Relaxed structures: Cu3Sn with Au on 12 of 30 Cu sites

The cell and atoms relaxed within their starting symmetry. The learned potential PET-MAD chose the sites of any additives.

The crystal (Au12Cu18Sn10), relaxed in r2SCAN:
{"group": "Pm", "cell": {"a": 5.658, "b": 4.411, "c": 26.164, "beta": 95.66}, "sites": [["Au", "1a", 0.0517, 0, 0.5527], ["Au", "1a", 0.2298, 0, 0.9706], ["Au", "1a", 0.3182, 0, 0.652], ["Au", "1a", 0.4179, 0, 0.3611], ["Au", "1a", 0.5625, 0, 0.7762], ["Au", "1a", 0.8743, 0, 0.1665], ["Au", "1b", 0.1264, 0.5, 0.8478], ["Au", "1b", 0.4075, 0.5, 0.2325], ["Au", "1b", 0.6129, 0.5, 0.6245], ["Au", "1b", 0.7672, 0.5, 0.0393], ["Au", "1b", 0.8572, 0.5, 0.7487], ["Au", "1b", 0.9499, 0.5, 0.4288], ["Cu", "1a", 0.039, 0, 0.061], ["Cu", "1a", 0.0893, 0, 0.7848], ["Cu", "1a", 0.156, 0, 0.2558], ["Cu", "1a", 0.22, 0, 0.4506], ["Cu", "1a", 0.3851, 0, 0.1716], ["Cu", "1a", 0.3919, 0, 0.8683], ["Cu", "1a", 0.5719, 0, 0.564], ["Cu", "1a", 0.7482, 0, 0.9761], ["Cu", "1a", 0.9155, 0, 0.3668], ["Cu", "1b", 0.0886, 0.5, 0.6154], ["Cu", "1b", 0.2504, 0.5, 0.0338], ["Cu", "1b", 0.4424, 0.5, 0.4234], ["Cu", "1b", 0.6027, 0.5, 0.8362], ["Cu", "1b", 0.6044, 0.5, 0.1416], ["Cu", "1b", 0.6698, 0.5, 0.3387], ["Cu", "1b", 0.7845, 0.5, 0.5333], ["Cu", "1b", 0.9065, 0.5, 0.2282], ["Cu", "1b", 0.9598, 0.5, 0.9493], ["Sn", "1a", 0.5239, 0, 0.074], ["Sn", "1a", 0.6802, 0, 0.2698], ["Sn", "1a", 0.7055, 0, 0.4642], ["Sn", "1a", 0.8474, 0, 0.6745], ["Sn", "1a", 0.8732, 0, 0.8778], ["Sn", "1b", 0.1164, 0.5, 0.1316], ["Sn", "1b", 0.1447, 0.5, 0.3253], ["Sn", "1b", 0.3032, 0.5, 0.521], ["Sn", "1b", 0.3279, 0.5, 0.7259], ["Sn", "1b", 0.476, 0.5, 0.9364]]}
